Relaxed structures from a DFT study of the reaction SnCl4(g) + H* → SnCl3* + HCl(g) (exchange with a surface group; the two bonds swap partners) at a surface Ge atom on H-covered Ge(110)

They can include metastable forms and reference structures, such as a clean host or a free molecule. Learned potentials proposed many of the starting structures, and made any amorphous part.

A slab (Cl4Ge60H24Sn), relaxed in r2SCAN+rVV10 with the first 24 atoms held:
89
Lattice="12.0007 0 0 0 11.3144 0 0 0 27.5" pbc="T T F"
H 0 0.889 6
H 4 0.889 6
H 8.001 0.889 6
H 2 3.354 6
H 6 3.354 6
H 10.001 3.354 6
H 0 6.546 6
H 4 6.546 6
H 8.001 6.546 6
H 2 9.011 6
H 6 9.011 6
H 10.001 9.011 6
Ge 0 0 7.257
Ge 4 0 7.257
Ge 8.001 0 7.257
Ge 2 4.243 7.257
Ge 6 4.243 7.257
Ge 10.001 4.243 7.257
Ge 0 5.657 7.257
Ge 4 5.657 7.257
Ge 8.001 5.657 7.257
Ge 2 9.9 7.257
Ge 6 9.9 7.257
Ge 10.001 9.9 7.257
Ge 0 1.415 9.237
Ge 4 1.415 9.237
Ge 8 1.415 9.237
Ge 2 2.827 9.236
Ge 6 2.827 9.235
Ge 10 2.827 9.236
Ge 0 7.073 9.235
Ge 4 7.073 9.236
Ge 8 7.074 9.236
Ge 2 8.485 9.237
Ge 6 8.485 9.237
Ge 10.001 8.485 9.236
Ge 0.001 0 11.229
Ge 4 0.003 11.231
Ge 8 -0.001 11.228
Ge 1.999 4.243 11.227
Ge 6.001 4.243 11.225
Ge 10 4.243 11.228
Ge 0 5.659 11.227
Ge 4 5.657 11.227
Ge 8 5.659 11.227
Ge 2.001 9.898 11.23
Ge 5.998 9.899 11.23
Ge 10.001 9.9 11.227
Ge 0 1.414 13.222
Ge 4 1.419 13.224
Ge 8.001 1.413 13.22
Ge 1.997 2.831 13.221
Ge 6.003 2.83 13.218
Ge 10 2.828 13.221
Ge -0.001 7.074 13.219
Ge 4 7.066 13.224
Ge 8.001 7.074 13.219
Ge 2.002 8.484 13.225
Ge 5.998 8.485 13.224
Ge 10 8.488 13.22
Ge 1.988 4.256 15.198
Ge 6.012 4.253 15.193
Ge 10 4.259 15.191
Ge 4.001 5.622 15.19
Ge 8.004 5.647 15.191
Ge 11.996 5.648 15.191
Ge 2.002 9.915 15.196
Ge 5.999 9.916 15.195
Ge 10.001 9.916 15.194
Ge 0.001 11.299 15.195
Ge 4 11.303 15.197
Ge 8 11.299 15.193
H 0.001 0.882 16.448
H 8 0.882 16.446
H 1.972 3.349 16.442
H 6.031 3.345 16.435
H 10 3.365 16.446
H 4.004 6.535 16.433
H 8.007 6.544 16.443
H 11.986 6.548 16.441
H 2.004 9.018 16.448
H 5.997 9.019 16.448
H 10 9.019 16.447
H 4.001 0.886 16.45
Cl 4.029 3.743 18.799
Cl 2.064 6.941 18.813
Cl 5.858 7.024 18.853
Sn 3.977 5.91 19.561
Cl 3.953 5.896 21.857

A slab (Cl4Ge60H24Sn), relaxed in r2SCAN+rVV10 with the first 24 atoms held:
89
Lattice="12.0007 0 0 0 11.3144 0 0 0 27.5" pbc="T T F"
H 0 0.889 6
H 4 0.889 6
H 8.001 0.889 6
H 2 3.354 6
H 6 3.354 6
H 10.001 3.354 6
H 0 6.546 6
H 4 6.546 6
H 8.001 6.546 6
H 2 9.011 6
H 6 9.011 6
H 10.001 9.011 6
Ge 0 0 7.257
Ge 4 0 7.257
Ge 8.001 0 7.257
Ge 2 4.243 7.257
Ge 6 4.243 7.257
Ge 10.001 4.243 7.257
Ge 0 5.657 7.257
Ge 4 5.657 7.257
Ge 8.001 5.657 7.257
Ge 2 9.9 7.257
Ge 6 9.9 7.257
Ge 10.001 9.9 7.257
Ge 0 1.415 9.236
Ge 4 1.415 9.237
Ge 7.999 1.415 9.238
Ge 2 2.826 9.233
Ge 6 2.828 9.238
Ge 10 2.826 9.236
Ge -0.001 7.074 9.236
Ge 4 7.073 9.237
Ge 8 7.073 9.234
Ge 2 8.485 9.238
Ge 6 8.485 9.237
Ge 9.999 8.485 9.236
Ge 4.002 0.002 11.231
Ge 7.997 0.001 11.232
Ge 1.999 4.243 11.221
Ge 6 4.242 11.231
Ge 10 4.241 11.228
Ge -0.001 5.658 11.228
Ge 4 5.657 11.228
Ge 8 5.657 11.224
Ge 2.002 9.899 11.231
Ge 5.998 9.897 11.231
Ge 9.999 9.901 11.228
Ge -0.001 11.312 11.226
Ge -0.001 1.41 13.218
Ge 4.002 1.418 13.225
Ge 7.997 1.417 13.225
Ge 1.998 2.824 13.207
Ge 6 2.839 13.234
Ge 10.001 2.825 13.219
Ge 3.997 7.062 13.228
Ge 8.001 7.074 13.214
Ge 11.999 7.073 13.222
Ge 2.001 8.483 13.225
Ge 5.996 8.481 13.225
Ge 10 8.488 13.22
Ge 1.989 4.244 15.18
Ge 6.007 4.272 15.212
Ge 10.001 4.255 15.189
Ge -0.001 5.638 15.19
Ge 3.987 5.632 15.206
Ge 8.011 5.65 15.185
Ge 2 9.914 15.197
Ge 5.998 9.914 15.196
Ge 9.999 9.916 15.194
Ge -0.001 11.298 15.193
Ge 3.999 11.301 15.197
Ge 7.998 11.299 15.196
H -0.001 0.882 16.445
H 1.961 3.323 16.413
H 9.996 3.363 16.445
H 0.008 6.527 16.45
H 3.955 6.545 16.447
H 8.045 6.559 16.426
H 5.997 9.016 16.449
H 9.998 9.018 16.447
H 4 0.885 16.45
H 7.997 0.879 16.452
H 6.03 3.369 16.46
H 2 9.019 16.452
Cl 3.738 3.896 18.719
Cl 6.165 6.768 18.703
Sn 4.878 5.403 20.028
Cl 3.37 6.679 21.198
Cl 6.24 4.267 21.483

A slab (Cl3Ge60H23Sn), relaxed in r2SCAN+rVV10 with the first 24 atoms held:
87
Lattice="12.0007 0 0 0 11.3144 0 0 0 27.5" pbc="T T F"
H 0 0.889 6
H 4 0.889 6
H 8.001 0.889 6
H 2 3.354 6
H 6 3.354 6
H 10.001 3.354 6
H 0 6.546 6
H 4 6.546 6
H 8.001 6.546 6
H 2 9.011 6
H 6 9.011 6
H 10.001 9.011 6
Ge 0 0 7.257
Ge 4 0 7.257
Ge 8.001 0 7.257
Ge 2 4.243 7.257
Ge 6 4.243 7.257
Ge 10.001 4.243 7.257
Ge 0 5.657 7.257
Ge 4 5.657 7.257
Ge 8.001 5.657 7.257
Ge 2 9.9 7.257
Ge 6 9.9 7.257
Ge 10.001 9.9 7.257
Ge 0 1.416 9.237
Ge 4 1.415 9.236
Ge 8 1.416 9.236
Ge 2.002 2.828 9.234
Ge 5.999 2.829 9.234
Ge 10.001 2.829 9.236
Ge 0 7.073 9.234
Ge 4 7.071 9.247
Ge 8 7.073 9.234
Ge 2 8.483 9.235
Ge 6.001 8.483 9.235
Ge 10.001 8.482 9.233
Ge 1.996 4.246 11.224
Ge 6.005 4.247 11.224
Ge 10 4.246 11.226
Ge 8.002 5.664 11.228
Ge 11.999 5.664 11.228
Ge 2.001 9.897 11.224
Ge 6 9.897 11.224
Ge 10.001 9.89 11.225
Ge 4 11.312 11.225
Ge 8.004 11.308 11.223
Ge 11.997 11.308 11.223
Ge 4 5.658 11.254
Ge 4 1.411 13.214
Ge 8.012 1.403 13.215
Ge 11.989 1.404 13.216
Ge 1.992 2.808 13.192
Ge 6.009 2.807 13.192
Ge 10 2.831 13.215
Ge 4 7.115 13.248
Ge 8.002 7.071 13.225
Ge 11.999 7.072 13.226
Ge 1.984 8.506 13.235
Ge 6.017 8.506 13.235
Ge 10.001 8.489 13.229
Ge 4 0.004 15.196
Ge 1.964 4.212 15.177
Ge 6.038 4.212 15.176
Ge 10.001 4.252 15.194
Ge 4.001 5.56 15.152
Ge 8.006 5.642 15.197
Ge 11.997 5.642 15.197
Ge 1.999 9.94 15.201
Ge 6.001 9.94 15.2
Ge 10.001 9.916 15.203
Ge 8.007 11.308 15.199
Ge 11.994 11.309 15.2
H 4 0.913 16.439
H 8.013 0.903 16.441
H 11.988 0.903 16.442
H 1.987 3.324 16.43
H 6.015 3.326 16.431
H 10.002 3.354 16.443
H 2.003 9.033 16.44
H 5.997 9.034 16.441
H 0.018 6.526 16.454
H 7.984 6.526 16.453
H 10.001 9.017 16.452
Sn 4.002 6.299 17.697
Cl 2.158 7.377 18.658
Cl 5.86 7.359 18.653
Cl 3.994 4.217 18.784
